Relaxed surfaces of MgFe5O9 (P21/c)

Miller indices refer to the conventional cell with roughly a = 22.4 Å, b = 5.0 Å, c = 5.4 Å, beta = 98.2°. A slab's termination, or an adsorbate's site, needn't be the most stable one. Unless it was free, the lattice is the bulk crystal's, which may come from another functional.

A (100) slab with H added as an adsorbate (40 Fe, 1 H, 8 Mg and 72 O atoms, net moment 1 μB), relaxed in r2SCAN+U with the first 36 atoms held:
121
Lattice="5.083 0 0 0 5.4206 0 0 0 56.5749" pbc="T T F"
O 4.396 0.502 5.928
O 3.232 3.214 5.928
Mg 2.595 1.28 6.245
Mg 5.035 3.989 6.244
O 0.934 2.335 6.843
O 1.614 5.047 6.845
Fe 5.052 0.953 7.548
Fe 2.578 3.664 7.549
O 3.336 1.905 8.08
O 4.295 4.614 8.079
O 0.753 0.939 9.337
O 1.793 3.65 9.337
Fe 2.502 1.725 9.78
Fe 0.044 4.433 9.78
O 3.526 0.268 10.575
O 4.101 2.978 10.575
Fe 5.054 1.47 11.301
Fe 2.574 4.182 11.301
O 1.746 2.256 11.639
O 0.798 4.967 11.64
O 4.304 1.338 13.095
O 3.324 4.048 13.096
Fe 2.534 2.113 13.433
Fe 0.009 4.825 13.433
O 1.55 0.621 14.208
O 0.993 3.333 14.208
Fe 5.075 1.846 14.985
Fe 2.55 4.555 14.985
O 3.313 2.617 15.339
O 4.311 5.328 15.338
O 0.773 1.716 16.77
O 1.77 4.427 16.77
Fe 2.533 2.488 17.123
Fe 0.007 5.197 17.124
O 3.534 1 17.9
O 4.091 3.709 17.9
Fe 5.075 2.218 18.676
Fe 2.548 4.93 18.676
O 0.78 0.285 19.014
O 1.76 2.995 19.012
O 4.289 2.078 20.468
O 3.335 4.788 20.469
Fe 0.027 0.15 20.807
Fe 2.512 2.859 20.806
O 1.559 1.354 21.539
O 0.981 4.064 21.538
Fe 5.044 2.609 22.337
Fe 2.578 5.318 22.336
O 4.338 0.679 22.754
O 3.284 3.389 22.755
O 0.779 2.408 24.047
O 1.758 5.117 24.043
Fe 0.042 0.645 24.534
Fe 2.499 3.355 24.533
O 3.454 1.989 25.185
O 4.167 4.702 25.188
Mg 2.54 0.352 25.989
Mg 0.001 3.063 25.989
O 0.68 1.071 26.2
O 1.862 3.781 26.2
O 3.221 0.18 27.877
O 4.403 2.89 27.877
Mg 5.082 0.898 28.089
Mg 2.543 3.609 28.088
O 1.629 1.972 28.893
O 0.916 4.68 28.89
Fe 2.584 0.606 29.544
Fe 5.041 3.317 29.544
O 4.304 1.553 30.031
O 3.325 4.265 30.034
O 1.799 0.572 31.322
O 0.745 3.282 31.323
Fe 0.038 1.352 31.74
Fe 2.505 4.064 31.741
O 3.524 2.607 32.539
O 4.102 5.317 32.539
Fe 2.571 1.102 33.272
Fe 5.055 3.811 33.271
O 0.794 1.883 33.609
O 1.748 4.593 33.608
O 3.323 0.967 35.065
O 4.303 3.677 35.064
Fe 0.007 1.743 35.402
Fe 2.535 4.451 35.401
O 0.993 0.252 36.177
O 1.549 2.961 36.177
Fe 2.548 1.473 36.955
Fe 5.076 4.185 36.955
O 4.309 2.246 37.307
O 3.314 4.956 37.307
O 1.766 1.344 38.74
O 0.775 4.054 38.74
Fe 0.002 2.116 39.093
Fe 2.538 4.828 39.094
O 4.09 0.628 39.868
O 3.533 3.338 39.865
Fe 2.538 1.851 40.64
Fe 0.001 4.559 40.64
O 0.773 2.624 40.992
O 1.767 5.332 40.989
O 3.316 1.723 42.429
O 4.303 4.427 42.425
Fe 5.079 2.496 42.782
Fe 2.542 5.203 42.778
O 0.99 0.999 43.522
O 1.543 3.709 43.541
Fe 2.538 2.227 44.314
Fe 0.003 4.932 44.324
O 3.334 0.304 44.678
O 4.28 3.023 44.708
O 1.686 1.979 46.07
O 0.863 4.836 46.068
Fe 2.515 0.228 46.466
Fe 4.996 2.831 46.543
O 3.913 1.369 47.297
O 3.369 4.214 47.278
Mg 2.342 2.585 47.926
Mg 5.053 5.238 47.884
O 0.578 3.386 48.243
O 1.598 0.76 48.551
H 2.125 0.159 49.082

A (100) slab with H added as an adsorbate (40 Fe, 1 H, 8 Mg and 72 O atoms, net moment 1 μB), relaxed in r2SCAN+U with the first 36 atoms held:
121
Lattice="5.083 0 0 0 5.4206 0 0 0 56.5749" pbc="T T F"
O 4.396 0.502 5.928
O 3.232 3.214 5.928
Mg 2.595 1.28 6.245
Mg 5.035 3.989 6.244
O 0.934 2.335 6.843
O 1.614 5.047 6.845
Fe 5.052 0.953 7.548
Fe 2.578 3.664 7.549
O 3.336 1.905 8.08
O 4.295 4.614 8.079
O 0.753 0.939 9.337
O 1.793 3.65 9.337
Fe 2.502 1.725 9.78
Fe 0.044 4.433 9.78
O 3.526 0.268 10.575
O 4.101 2.978 10.575
Fe 5.054 1.47 11.301
Fe 2.574 4.182 11.301
O 1.746 2.256 11.639
O 0.798 4.967 11.64
O 4.304 1.338 13.095
O 3.324 4.048 13.096
Fe 2.534 2.113 13.433
Fe 0.009 4.825 13.433
O 1.55 0.621 14.208
O 0.993 3.333 14.208
Fe 5.075 1.846 14.985
Fe 2.55 4.555 14.985
O 3.313 2.617 15.339
O 4.311 5.328 15.338
O 0.773 1.716 16.77
O 1.77 4.427 16.77
Fe 2.533 2.488 17.123
Fe 0.007 5.197 17.124
O 3.534 1 17.9
O 4.091 3.709 17.9
Fe 5.075 2.218 18.675
Fe 2.549 4.93 18.675
O 0.78 0.284 19.013
O 1.76 2.994 19.012
O 4.289 2.077 20.468
O 3.335 4.787 20.469
Fe 0.027 0.149 20.806
Fe 2.512 2.857 20.805
O 1.559 1.352 21.538
O 0.98 4.063 21.537
Fe 5.045 2.608 22.336
Fe 2.578 5.316 22.335
O 4.338 0.677 22.753
O 3.283 3.387 22.754
O 0.779 2.405 24.045
O 1.757 5.114 24.041
Fe 0.041 0.642 24.532
Fe 2.499 3.353 24.531
O 3.454 1.987 25.183
O 4.167 4.699 25.186
Mg 2.539 0.349 25.987
Mg 0.001 3.06 25.987
O 0.679 1.067 26.199
O 1.863 3.777 26.198
O 3.22 0.176 27.876
O 4.403 2.886 27.875
Mg 5.081 0.893 28.087
Mg 2.543 3.605 28.087
O 1.629 1.967 28.891
O 0.915 4.675 28.888
Fe 2.583 0.601 29.543
Fe 5.041 3.311 29.542
O 4.303 1.548 30.029
O 3.325 4.26 30.033
O 1.799 0.566 31.319
O 0.744 3.276 31.321
Fe 0.037 1.346 31.738
Fe 2.505 4.058 31.739
O 3.523 2.601 32.536
O 4.102 5.311 32.537
Fe 2.57 1.096 33.269
Fe 5.055 3.805 33.268
O 0.794 1.876 33.606
O 1.747 4.587 33.605
O 3.322 0.96 35.062
O 4.302 3.67 35.061
Fe 0.007 1.736 35.399
Fe 2.534 4.445 35.398
O 0.992 0.244 36.174
O 1.548 2.954 36.175
Fe 2.548 1.466 36.951
Fe 5.076 4.178 36.951
O 4.31 2.238 37.303
O 3.314 4.949 37.305
O 1.768 1.337 38.735
O 0.773 4.046 38.738
Fe 0.004 2.106 39.088
Fe 2.536 4.821 39.09
O 4.09 0.618 39.867
O 3.533 3.33 39.859
Fe 2.543 1.845 40.64
Fe 5.082 4.547 40.636
O 0.774 2.613 40.983
O 1.761 5.328 40.982
O 3.322 1.72 42.427
O 4.292 4.399 42.431
Fe 0.005 2.48 42.77
Fe 2.53 5.201 42.772
O 0.978 0.989 43.513
O 1.538 3.698 43.522
Fe 2.531 2.233 44.338
Fe 5.066 4.931 44.293
O 3.311 0.295 44.647
O 4.288 3.019 44.782
O 1.675 2.038 46.05
O 0.779 4.771 46.034
Fe 2.537 0.194 46.418
Fe 5.06 2.967 46.569
O 4.077 1.521 47.25
O 3.463 4.248 47.347
Mg 2.458 2.599 47.843
Mg 0.016 5.337 47.845
O 0.684 3.414 48.178
O 1.72 0.761 48.468
H 2.254 0.123 48.948

A (100) slab (40 Fe, 8 Mg and 72 O atoms), relaxed in r2SCAN+U with the first 36 atoms held:
120
Lattice="5.083 0 0 0 5.4206 0 0 0 56.5749" pbc="T T F"
O 4.396 0.502 5.928
O 3.232 3.214 5.928
Mg 2.595 1.28 6.245
Mg 5.035 3.989 6.244
O 0.934 2.335 6.843
O 1.614 5.047 6.845
Fe 5.052 0.953 7.548
Fe 2.578 3.664 7.549
O 3.336 1.905 8.08
O 4.295 4.614 8.079
O 0.753 0.939 9.337
O 1.793 3.65 9.337
Fe 2.502 1.725 9.78
Fe 0.044 4.433 9.78
O 3.526 0.268 10.575
O 4.101 2.978 10.575
Fe 5.054 1.47 11.301
Fe 2.574 4.182 11.301
O 1.746 2.256 11.639
O 0.798 4.967 11.64
O 4.304 1.338 13.095
O 3.324 4.048 13.096
Fe 2.534 2.113 13.433
Fe 0.009 4.825 13.433
O 1.55 0.621 14.208
O 0.993 3.333 14.208
Fe 5.075 1.846 14.985
Fe 2.55 4.555 14.985
O 3.313 2.617 15.339
O 4.311 5.328 15.338
O 0.773 1.716 16.77
O 1.77 4.427 16.77
Fe 2.533 2.488 17.123
Fe 0.007 5.197 17.124
O 3.534 1 17.9
O 4.091 3.709 17.9
Fe 5.075 2.218 18.675
Fe 2.548 4.93 18.676
O 0.78 0.285 19.013
O 1.76 2.995 19.012
O 4.289 2.079 20.468
O 3.335 4.789 20.469
Fe 0.027 0.15 20.806
Fe 2.512 2.859 20.805
O 1.559 1.354 21.538
O 0.98 4.065 21.538
Fe 5.044 2.61 22.336
Fe 2.578 5.318 22.335
O 4.338 0.68 22.754
O 3.283 3.39 22.755
O 0.779 2.408 24.046
O 1.757 5.117 24.042
Fe 0.041 0.645 24.533
Fe 2.499 3.356 24.532
O 3.454 1.99 25.184
O 4.167 4.703 25.187
Mg 2.539 0.353 25.988
Mg 0.001 3.064 25.988
O 0.679 1.071 26.2
O 1.863 3.781 26.199
O 3.219 0.182 27.877
O 4.403 2.892 27.876
Mg 5.081 0.899 28.088
Mg 2.543 3.61 28.088
O 1.628 1.972 28.892
O 0.915 4.681 28.889
Fe 2.583 0.607 29.544
Fe 5.041 3.317 29.543
O 4.303 1.554 30.03
O 3.325 4.266 30.034
O 1.799 0.573 31.321
O 0.744 3.283 31.322
Fe 0.038 1.353 31.74
Fe 2.504 4.065 31.74
O 3.523 2.609 32.538
O 4.101 5.319 32.538
Fe 2.57 1.104 33.271
Fe 5.054 3.812 33.27
O 0.793 1.884 33.608
O 1.747 4.595 33.607
O 3.322 0.968 35.064
O 4.302 3.678 35.063
Fe 0.007 1.744 35.4
Fe 2.533 4.453 35.4
O 0.992 0.253 36.175
O 1.548 2.962 36.176
Fe 2.549 1.475 36.952
Fe 5.074 4.187 36.953
O 4.309 2.247 37.306
O 3.312 4.957 37.306
O 1.768 1.347 38.737
O 0.771 4.057 38.738
Fe 0.006 2.117 39.091
Fe 2.532 4.83 39.091
O 4.088 0.63 39.868
O 3.532 3.342 39.867
Fe 2.547 1.851 40.643
Fe 5.073 4.56 40.643
O 0.778 2.626 40.981
O 1.758 5.336 40.98
O 3.336 1.708 42.437
O 4.284 4.419 42.435
Fe 0.028 2.494 42.776
Fe 2.508 5.203 42.775
O 0.981 0.986 43.501
O 1.556 3.696 43.501
Fe 2.581 2.24 44.296
Fe 5.038 4.953 44.296
O 3.289 0.315 44.738
O 4.329 3.026 44.738
O 1.745 2.06 45.995
O 0.788 4.772 45.997
Fe 2.504 0.3 46.527
Fe 0.031 3.011 46.529
O 4.148 1.63 47.233
O 3.47 4.338 47.231
Mg 2.489 2.684 47.831
Mg 0.047 5.396 47.832
O 1.85 0.75 48.148
O 0.688 3.462 48.148
